Relaxed structures: I-42d AgGaTe2(103) on Cmc21 K2S3(110)

2 cells of AgGaTe2(103) on 3 of K2S3(110), with [010] along [1-10]; the film is strained by −1.9% and −3.0% in the plane and +2.7% along its normal. The learned potential PET-MAD placed the film on the substrate, for up to three pairs of terminations. DFT then relaxed up to 6 Å on each side of the interface, with the rest of the substrate held and the rest of the film rigid, and the same atoms of each slab alone.

The interface (28 Ag, 28 Ga, 48 K, 72 S and 56 Te atoms), relaxed in r2SCAN+rVV10:
232
Lattice="6.1305 0 0 0 22.0391 0 0 0 61.44" pbc="T T F"
S 2.32 0.836 6.705
S 2.32 8.182 6.705
S 2.32 15.528 6.705
K 5.366 0.17 6.804
K 5.366 7.517 6.804
K 5.366 14.863 6.804
S 1.277 2.196 7.872
S 1.277 9.542 7.872
S 1.277 16.889 7.872
K 1.996 5.571 8.554
K 1.996 12.918 8.554
K 1.996 20.264 8.554
S 5.08 4.868 8.684
S 5.08 12.214 8.684
S 5.08 19.561 8.684
S 0.63 1.19 9.588
S 0.63 8.536 9.588
S 0.63 15.883 9.588
K 3.714 2.012 9.708
K 3.714 9.359 9.708
K 3.714 16.705 9.708
S 4.521 6.028 10.332
S 4.521 13.374 10.332
S 4.521 20.721 10.332
S 3.162 4.857 11.415
S 3.162 12.203 11.415
S 3.162 19.55 11.415
K 0.095 3.683 11.643
K 0.095 11.029 11.643
K 0.095 18.375 11.643
K 1.27 0.01 12.502
K 1.27 7.356 12.502
K 1.27 14.702 12.502
S 4.366 1.186 12.716
S 4.366 8.532 12.716
S 4.366 15.878 12.716
S 3.016 2.363 13.789
S 3.016 9.71 13.789
S 3.016 17.056 13.789
K 3.821 5.715 14.381
K 3.821 13.062 14.381
K 3.821 20.408 14.381
S 0.783 4.859 14.593
S 0.783 12.205 14.593
S 0.783 19.552 14.593
S 2.392 1.186 15.395
S 2.392 8.532 15.395
S 2.392 15.878 15.395
K 5.485 2.042 15.607
K 5.485 9.389 15.607
K 5.485 16.735 15.607
S 0.159 6.037 16.2
S 0.159 13.383 16.2
S 0.159 20.729 16.2
S 4.94 4.859 17.272
S 4.94 12.205 17.272
S 4.94 19.552 17.272
K 1.905 3.683 17.486
K 1.905 11.029 17.486
K 1.905 18.376 17.486
K 3.087 0.01 18.357
K 3.087 7.356 18.357
K 3.087 14.702 18.357
S 0.052 1.186 18.571
S 0.052 8.532 18.571
S 0.052 15.878 18.571
S 4.833 2.363 19.643
S 4.833 9.71 19.643
S 4.833 17.056 19.643
K 5.638 5.715 20.236
K 5.638 13.062 20.236
K 5.638 20.408 20.236
S 2.6 4.859 20.448
S 2.6 12.205 20.448
S 2.6 19.552 20.448
S 4.21 1.186 21.25
S 4.21 8.532 21.25
S 4.21 15.878 21.25
K 1.171 2.042 21.462
K 1.171 9.389 21.462
K 1.171 16.735 21.462
S 1.976 6.037 22.055
S 1.976 13.383 22.055
S 1.976 20.729 22.055
S 0.626 4.859 23.127
S 0.626 12.205 23.127
S 0.626 19.552 23.127
K 3.723 3.683 23.341
K 3.723 11.029 23.341
K 3.723 18.376 23.341
K 4.988 0.048 24.177
K 4.847 7.392 24.207
K 4.867 14.685 24.183
S 1.82 8.497 24.407
S 1.863 15.854 24.445
S 1.955 1.284 24.479
S 0.457 17.04 25.446
S 0.461 9.716 25.45
S 0.574 2.381 25.602
K 1.154 5.776 26.107
S 4.412 19.592 26.09
K 1.363 20.366 26.065
S 4.331 12.146 26.245
K 1.246 13.01 26.17
S 4.083 4.755 26.872
S 5.88 15.823 27.003
S 6.085 1.064 27.102
S 5.997 8.569 27.095
K 2.947 9.313 27.276
K 3.063 1.706 27.498
K 2.815 16.46 27.478
S 3.867 20.668 27.794
S 3.748 13.15 27.978
S 3.619 6.298 28.18
K 5.729 18.462 28.69
K 0.165 3.472 29.023
S 2.688 19.438 28.977
S 2.65 11.797 29.117
S 1.806 6.076 29.236
K 5.723 11.13 29.285
Te 1.063 14.573 30.427
Te 3.64 3.018 30.923
Ga 2.755 5.376 31.268
Te 4.22 7.624 31.495
Te 1.009 18.619 31.802
Ga 0.024 16.216 31.954
Te 1.214 0.694 32.587
Te 4.226 11.733 32.605
Ag 2.229 13.758 32.731
Ga 3.053 9.457 32.822
Ag 5.587 2.858 32.868
Ga 6.027 20.586 33.021
Te 1.105 5.077 33.402
Te 4.19 15.786 33.57
Ag 5.46 7.122 33.885
Ag 2.604 17.949 33.958
Te 1 9.29 34.355
Te 3.955 20.305 34.445
Ga 2.571 0.498 34.832
Ga 5.645 11.462 34.813
Te 4.111 2.527 35.247
Te 1.078 13.493 35.236
Ga 2.508 4.584 35.589
Ga 5.663 15.55 35.711
Te 4.109 6.583 36.206
Te 1.063 17.607 36.217
Ag 2.54 8.805 36.551
Ag 5.605 19.825 36.551
Te 4.255 10.896 37.001
Te 1.189 21.916 37.001
Ag 5.623 1.976 37.459
Ag 2.558 12.995 37.459
Te 1.087 4.175 37.793
Te 4.152 15.195 37.793
Ga 5.654 6.188 38.324
Ga 2.589 17.208 38.324
Te 0.999 8.291 38.754
Te 4.064 19.311 38.754
Ga 5.654 10.399 39.168
Ga 2.589 21.418 39.168
Te 4.154 1.391 39.698
Te 1.089 12.41 39.698
Ag 2.54 3.577 40.036
Ag 5.605 14.597 40.036
Te 4.255 5.668 40.486
Te 1.189 16.688 40.486
Ag 2.558 7.767 40.945
Ag 5.623 18.787 40.945
Te 4.152 9.967 41.279
Te 1.087 20.986 41.279
Ga 5.654 0.96 41.81
Ga 2.589 11.98 41.81
Te 0.999 3.063 42.239
Te 4.064 14.083 42.239
Ga 5.654 5.171 42.653
Ga 2.589 16.19 42.653
Te 1.089 7.182 43.183
Te 4.154 18.202 43.183
Ag 5.605 9.368 43.522
Ag 2.54 20.388 43.522
Te 4.255 0.44 43.972
Te 1.189 11.46 43.972
Ag 2.558 2.539 44.43
Ag 5.623 13.559 44.43
Te 4.152 4.739 44.764
Te 1.087 15.758 44.764
Ga 2.589 6.752 45.295
Ga 5.654 17.771 45.295
Te 4.064 8.855 45.725
Te 0.999 19.875 45.725
Ga 2.589 10.962 46.139
Ga 5.654 21.982 46.139
Te 1.089 1.954 46.669
Te 4.154 12.974 46.669
Ag 5.605 4.14 47.007
Ag 2.54 15.16 47.007
Te 1.189 6.232 47.457
Te 4.255 17.251 47.457
Ag 5.623 8.33 47.916
Ag 2.558 19.35 47.916
Te 1.087 10.53 48.25
Te 4.152 21.55 48.25
Ga 2.589 1.523 48.781
Ga 5.654 12.543 48.781
Te 4.064 3.627 49.211
Te 0.999 14.646 49.211
Ga 2.539 5.711 49.641
Ga 5.604 16.73 49.641
Te 4.168 7.691 50.152
Te 1.102 18.711 50.152
Ag 2.689 9.967 50.429
Ag 5.755 20.986 50.429
Te 1.126 1.196 50.946
Te 4.191 12.215 50.946
Ag 5.221 3.157 51.681
Te 1.043 5.247 51.742
Ag 2.155 14.176 51.681
Te 4.109 16.266 51.742
Ga 5.596 7.286 52.336
Ga 2.531 18.306 52.336
Te 0.936 9.505 52.528
Te 4.001 20.524 52.528
Ga 3.039 0.897 52.656
Ga 6.104 11.917 52.656
Ag 3.163 4.952 53.445
Ag 0.098 15.972 53.445
Ag 2.783 8.273 53.968
Ag 5.848 19.293 53.968
Te 4.22 2.48 54.161
Te 1.155 13.5 54.161
Te 4.791 6.779 54.732
Te 1.726 17.798 54.732

The strained slab of I-42d AgGaTe2(103) alone (28 Ag, 28 Ga and 56 Te atoms), relaxed in r2SCAN+rVV10:
112
Lattice="6.1305 0 0 0 22.0391 0 0 0 38.4" pbc="T T F"
Te 4.177 3.531 7.086
Te 1.11 14.55 7.088
Te 3.988 7.681 8.023
Te 0.923 18.7 8.021
Ga 3.1 5.253 8.445
Ga 0.035 16.274 8.445
Te 1.194 0.747 9.182
Te 4.259 11.768 9.183
Ag 5.428 2.822 9.39
Ga 2.977 9.566 9.435
Ag 2.365 13.845 9.392
Ga 6.042 20.584 9.434
Te 1.128 4.973 10.11
Te 4.193 15.996 10.111
Ag 5.468 7.104 10.29
Ag 2.401 18.126 10.289
Te 0.945 9.284 10.96
Te 4.01 20.304 10.96
Ga 2.579 0.47 11.397
Ga 5.644 11.489 11.397
Te 4.116 2.514 11.816
Te 1.051 13.534 11.816
Ga 2.572 4.593 12.258
Ga 5.638 15.613 12.258
Te 4.174 6.604 12.735
Te 1.109 17.624 12.735
Ag 2.546 8.799 13.12
Ag 5.611 19.818 13.12
Te 4.26 10.89 13.57
Te 1.195 21.91 13.57
Ag 5.628 1.969 14.028
Ag 2.563 12.989 14.028
Te 1.092 4.169 14.363
Te 4.158 15.189 14.363
Ga 5.66 6.182 14.893
Ga 2.595 17.202 14.893
Te 1.004 8.285 15.323
Te 4.07 19.305 15.323
Ga 5.66 10.393 15.737
Ga 2.594 21.412 15.737
Te 4.16 1.385 16.267
Te 1.094 12.404 16.267
Ag 2.546 3.571 16.606
Ag 5.611 14.59 16.606
Te 4.26 5.662 17.055
Te 1.195 16.682 17.055
Ag 2.563 7.761 17.514
Ag 5.628 18.78 17.514
Te 4.158 9.961 17.848
Te 1.092 20.98 17.848
Ga 5.66 0.954 18.379
Ga 2.595 11.973 18.379
Te 1.004 3.057 18.809
Te 4.07 14.077 18.809
Ga 5.66 5.165 19.223
Ga 2.594 16.184 19.223
Te 1.094 7.176 19.753
Te 4.16 18.196 19.753
Ag 5.611 9.362 20.091
Ag 2.546 20.382 20.091
Te 4.26 0.434 20.541
Te 1.195 11.454 20.541
Ag 2.563 2.533 21
Ag 5.628 13.552 21
Te 4.158 4.732 21.334
Te 1.092 15.752 21.334
Ga 2.595 6.745 21.864
Ga 5.66 17.765 21.864
Te 4.07 8.849 22.294
Te 1.004 19.868 22.294
Ga 2.594 10.956 22.708
Ga 5.66 21.976 22.708
Te 1.094 1.948 23.238
Te 4.16 12.968 23.238
Ag 5.611 4.134 23.577
Ag 2.546 15.154 23.577
Te 1.195 6.225 24.027
Te 4.26 17.245 24.027
Ag 5.628 8.324 24.485
Ag 2.563 19.344 24.485
Te 1.092 10.524 24.819
Te 4.158 21.543 24.819
Ga 2.595 1.517 25.35
Ga 5.66 12.537 25.35
Te 4.07 3.621 25.78
Te 1.004 14.64 25.78
Ga 2.544 5.705 26.21
Ga 5.609 16.724 26.21
Te 4.173 7.685 26.722
Te 1.108 18.705 26.722
Ag 2.695 9.96 26.998
Ag 5.76 20.98 26.998
Te 1.131 1.189 27.515
Te 4.197 12.209 27.515
Ag 5.226 3.151 28.25
Te 1.049 5.24 28.312
Ag 2.161 14.17 28.25
Te 4.114 16.26 28.312
Ga 5.601 7.28 28.905
Ga 2.536 18.299 28.905
Te 0.942 9.498 29.097
Te 4.007 20.518 29.097
Ga 3.044 0.891 29.225
Ga 6.11 11.911 29.225
Ag 3.169 4.946 30.014
Ag 0.104 15.966 30.014
Ag 2.789 8.267 30.537
Ag 5.854 19.287 30.537
Te 4.225 2.474 30.73
Te 1.16 13.494 30.73
Te 4.796 6.772 31.302
Te 1.731 17.792 31.302

The interface (28 Ag, 28 Ga, 48 K, 72 S and 56 Te atoms), relaxed in r2SCAN+rVV10:
232
Lattice="6.1305 0 0 0 22.0391 0 0 0 64" pbc="T T F"
S 2.32 0.836 7.665
S 2.32 8.182 7.665
S 2.32 15.528 7.665
K 5.366 0.17 7.764
K 5.366 7.517 7.764
K 5.366 14.863 7.764
S 1.277 2.196 8.832
S 1.277 9.542 8.832
S 1.277 16.889 8.832
K 1.996 5.571 9.514
K 1.996 12.918 9.514
K 1.996 20.264 9.514
S 5.08 4.868 9.645
S 5.08 12.214 9.645
S 5.08 19.561 9.645
S 0.63 1.19 10.549
S 0.63 8.536 10.549
S 0.63 15.883 10.549
K 3.714 2.012 10.668
K 3.714 9.359 10.668
K 3.714 16.705 10.668
S 4.521 6.028 11.293
S 4.521 13.374 11.293
S 4.521 20.721 11.293
S 3.162 4.857 12.375
S 3.162 12.203 12.375
S 3.162 19.55 12.375
K 0.095 3.683 12.603
K 0.095 11.029 12.603
K 0.095 18.375 12.603
K 1.27 0.01 13.462
K 1.27 7.356 13.462
K 1.27 14.702 13.462
S 4.366 1.186 13.677
S 4.366 8.532 13.677
S 4.366 15.878 13.677
S 3.016 2.363 14.749
S 3.016 9.71 14.749
S 3.016 17.056 14.749
K 3.821 5.715 15.341
K 3.821 13.062 15.341
K 3.821 20.408 15.341
S 0.783 4.859 15.553
S 0.783 12.205 15.553
S 0.783 19.552 15.553
S 2.392 1.186 16.355
S 2.392 8.532 16.355
S 2.392 15.878 16.355
K 5.485 2.042 16.567
K 5.485 9.389 16.567
K 5.485 16.735 16.567
S 0.159 6.037 17.16
S 0.159 13.383 17.16
S 0.159 20.729 17.16
S 4.94 4.859 18.232
S 4.94 12.205 18.232
S 4.94 19.552 18.232
K 1.905 3.683 18.447
K 1.905 11.029 18.447
K 1.905 18.376 18.447
K 3.087 0.01 19.317
K 3.087 7.356 19.317
K 3.087 14.702 19.317
S 0.052 1.186 19.532
S 0.052 8.532 19.532
S 0.052 15.878 19.532
S 4.833 2.363 20.604
S 4.833 9.71 20.604
S 4.833 17.056 20.604
K 5.638 5.715 21.196
K 5.638 13.062 21.196
K 5.638 20.408 21.196
S 2.6 4.859 21.408
S 2.6 12.205 21.408
S 2.6 19.552 21.408
S 4.21 1.186 22.21
S 4.21 8.532 22.21
S 4.21 15.878 22.21
K 1.171 2.042 22.422
K 1.171 9.389 22.422
K 1.171 16.735 22.422
S 1.976 6.037 23.015
S 1.976 13.383 23.015
S 1.976 20.729 23.015
S 0.626 4.859 24.087
S 0.626 12.205 24.087
S 0.626 19.552 24.087
K 3.723 3.683 24.301
K 3.723 11.029 24.301
K 3.723 18.376 24.301
K 4.916 14.679 25.103
K 4.908 0.057 25.191
K 4.874 7.391 25.183
S 1.866 15.845 25.328
S 1.821 8.539 25.425
S 1.843 1.227 25.48
S 0.515 17.018 26.418
S 0.465 2.398 26.547
S 0.463 9.741 26.484
K 1.291 13.001 27.036
K 1.234 5.768 27.111
K 1.319 20.428 27.095
S 4.387 12.194 27.179
S 4.43 19.53 27.174
S 4.265 4.943 27.313
S 6.035 15.78 27.999
S 5.974 8.584 28.122
S 5.995 1.223 28.177
K 2.989 16.432 28.162
K 2.919 9.298 28.332
K 2.932 2.021 28.44
S 3.762 13.347 28.794
S 3.824 20.499 28.901
S 3.683 6.083 28.982
S 2.629 19.05 29.85
S 2.539 12.097 29.915
K 5.703 4.033 29.957
K 5.681 18.198 29.955
K 5.651 11.24 30.097
S 2.644 4.807 30.267
Te 3.02 9.518 32.191
Ag 2.324 19.57 32.268
Te 5.924 20.669 32.317
Ag 4.826 7.644 32.566
Te 3.459 13.91 32.665
Te 0.635 2.589 32.841
Ag 1.736 0.128 33.468
Ag 4.438 11.493 33.532
Ga 1.761 4.422 34.079
Te 3.604 17.905 34.129
Te 0.615 6.742 34.155
Ga 4.575 15.497 34.254
Ga 2.095 8.947 34.523
Ga 5.194 19.949 34.656
Te 0.535 11.029 35.082
Ag 5.507 2.178 35.228
Ag 2.492 13.154 35.16
Te 3.705 -0.002 35.264
Te 3.556 4.162 35.92
Te 0.426 15.129 35.897
Ag 2.092 17.28 36.331
Ag 5.144 6.384 36.366
Te 3.557 8.579 36.693
Te 0.567 19.526 36.746
Ga 5.17 10.592 37.199
Ga 2.079 21.598 37.243
Te 0.593 1.662 37.659
Te 3.658 12.681 37.659
Ga 2.068 3.769 38.073
Ga 5.133 14.789 38.073
Te 0.503 5.78 38.603
Te 3.568 16.8 38.603
Ag 2.117 7.967 38.941
Ag 5.182 18.986 38.941
Te 0.402 10.058 39.391
Te 3.467 21.078 39.391
Ag 5.164 1.137 39.85
Ag 2.099 12.157 39.85
Te 3.57 3.337 40.184
Te 0.505 14.356 40.184
Ga 5.133 5.35 40.715
Ga 2.068 16.369 40.715
Te 3.658 7.453 41.145
Te 0.593 18.473 41.145
Ga 5.133 9.56 41.558
Ga 2.068 20.58 41.558
Te 0.503 0.552 42.088
Te 3.568 11.572 42.088
Ag 2.117 2.739 42.427
Ag 5.182 13.758 42.427
Te 0.402 4.83 42.877
Te 3.467 15.849 42.877
Ag 2.099 6.929 43.335
Ag 5.164 17.948 43.335
Te 0.505 9.128 43.669
Te 3.57 20.148 43.669
Ga 5.133 0.122 44.2
Ga 2.068 11.141 44.2
Te 3.658 2.225 44.63
Te 0.593 13.245 44.63
Ga 5.133 4.332 45.044
Ga 2.068 15.352 45.044
Te 3.568 6.344 45.574
Te 0.503 17.363 45.574
Ag 5.182 8.53 45.913
Ag 2.117 19.55 45.913
Te 3.467 10.621 46.362
Te 0.402 21.641 46.362
Ag 2.099 1.701 46.821
Ag 5.164 12.72 46.821
Te 0.505 3.9 47.155
Te 3.57 14.92 47.155
Ga 2.068 5.913 47.686
Ga 5.133 16.933 47.686
Te 0.593 8.016 48.116
Te 3.658 19.036 48.116
Ga 2.068 10.124 48.529
Ga 5.133 21.143 48.529
Te 3.568 1.116 49.059
Te 0.503 12.135 49.059
Ag 5.182 3.302 49.398
Ag 2.117 14.321 49.398
Te 3.467 5.393 49.848
Te 0.402 16.413 49.848
Ag 5.164 7.492 50.306
Ag 2.099 18.512 50.306
Te 3.562 9.701 50.687
Te 0.497 20.721 50.687
Ga 2.091 0.699 51.166
Ga 5.156 11.719 51.166
Te 0.546 2.771 51.624
Te 3.611 13.791 51.624
Ga 2.079 4.823 52.038
Ga 5.144 15.842 52.038
Te 0.638 7.012 52.466
Te 3.703 18.032 52.466
Ag 2.266 9.164 53.116
Ag 5.331 20.183 53.116
Te 3.561 0.293 53.296
Te 0.496 11.312 53.296
Ag 5.335 2.421 54.039
Ga 4.749 6.721 54.023
Ag 2.27 13.441 54.039
Ga 1.683 17.741 54.023
Te 3.453 4.526 54.254
Te 0.388 15.546 54.254
Ga 1.614 0.011 54.996
Ga 4.679 11.031 54.996
Te 3.731 8.626 55.422
Te 0.666 19.645 55.422
Te 0.566 1.786 56.324
Te 3.631 12.805 56.324

The strained slab of I-42d AgGaTe2(103) alone (28 Ag, 28 Ga and 56 Te atoms), relaxed in r2SCAN+rVV10:
112
Lattice="6.1305 0 0 0 22.0391 0 0 0 38.4" pbc="T T F"
Te 2.966 9.503 7.114
Te 6.027 20.524 7.113
Te 0.439 2.818 7.695
Te 3.502 13.839 7.696
Ag 4.968 7.999 7.846
Ag 1.903 19.029 7.849
Ag 1.46 0.348 8.405
Ag 4.523 11.37 8.405
Ga 1.622 4.394 9.19
Ga 4.686 15.415 9.191
Te 0.677 6.803 9.298
Te 3.741 17.825 9.296
Ga 2.147 9.022 9.5
Ga 5.212 20.043 9.501
Te 3.608 0.03 10.073
Te 0.542 11.049 10.072
Ag 5.59 2.091 10.152
Ag 2.522 13.111 10.153
Te 3.542 4.089 10.888
Te 0.476 15.11 10.888
Ag 5.051 6.338 11.39
Ag 1.988 17.359 11.389
Te 3.57 8.612 11.68
Te 0.505 19.632 11.681
Ga 5.189 10.601 12.184
Ga 2.124 21.621 12.185
Te 0.599 1.663 12.636
Te 3.664 12.682 12.636
Ga 2.075 3.77 13.049
Ga 5.14 14.79 13.049
Te 0.509 5.782 13.579
Te 3.575 16.801 13.579
Ag 2.123 7.968 13.918
Ag 5.189 18.987 13.918
Te 0.409 10.059 14.368
Te 3.474 21.079 14.368
Ag 5.171 1.138 14.826
Ag 2.106 12.158 14.826
Te 3.577 3.338 15.16
Te 0.511 14.357 15.16
Ga 5.139 5.351 15.691
Ga 2.074 16.37 15.691
Te 3.664 7.454 16.121
Te 0.599 18.474 16.121
Ga 5.14 9.562 16.535
Ga 2.075 20.581 16.535
Te 0.509 0.553 17.065
Te 3.575 11.573 17.065
Ag 2.123 2.74 17.403
Ag 5.189 13.759 17.403
Te 0.409 4.831 17.853
Te 3.474 15.851 17.853
Ag 2.106 6.93 18.312
Ag 5.171 17.949 18.312
Te 0.511 9.129 18.646
Te 3.577 20.149 18.646
Ga 5.139 0.123 19.177
Ga 2.074 11.142 19.177
Te 3.664 2.226 19.607
Te 0.599 13.246 19.607
Ga 5.14 4.333 20.02
Ga 2.075 15.353 20.02
Te 3.575 6.345 20.55
Te 0.509 17.364 20.55
Ag 5.189 8.531 20.889
Ag 2.123 19.551 20.889
Te 3.474 10.622 21.339
Te 0.409 21.642 21.339
Ag 2.106 1.702 21.797
Ag 5.171 12.721 21.797
Te 0.511 3.901 22.131
Te 3.577 14.921 22.131
Ga 2.074 5.914 22.662
Ga 5.139 16.934 22.662
Te 0.599 8.018 23.092
Te 3.664 19.037 23.092
Ga 2.075 10.125 23.506
Ga 5.14 21.144 23.506
Te 3.575 1.117 24.036
Te 0.509 12.136 24.036
Ag 5.189 3.303 24.375
Ag 2.123 14.322 24.375
Te 3.474 5.394 24.824
Te 0.409 16.414 24.824
Ag 5.171 7.493 25.283
Ag 2.106 18.513 25.283
Te 3.569 9.702 25.663
Te 0.504 20.722 25.663
Ga 2.097 0.7 26.143
Ga 5.163 11.72 26.143
Te 0.553 2.772 26.6
Te 3.618 13.792 26.6
Ga 2.085 4.824 27.014
Ga 5.151 15.843 27.014
Te 0.644 7.013 27.442
Te 3.71 18.033 27.442
Ag 2.273 9.165 28.093
Ag 5.338 20.185 28.093
Te 3.568 0.294 28.273
Te 0.502 11.313 28.273
Ag 5.342 2.422 29.015
Ga 4.755 6.723 28.999
Ag 2.277 13.442 29.015
Ga 1.69 17.742 28.999
Te 3.46 4.527 29.23
Te 0.395 15.547 29.23
Ga 1.621 0.012 29.972
Ga 4.686 11.032 29.972
Te 3.738 8.627 30.398
Te 0.673 19.646 30.398
Te 0.573 1.787 31.3
Te 3.638 12.806 31.3
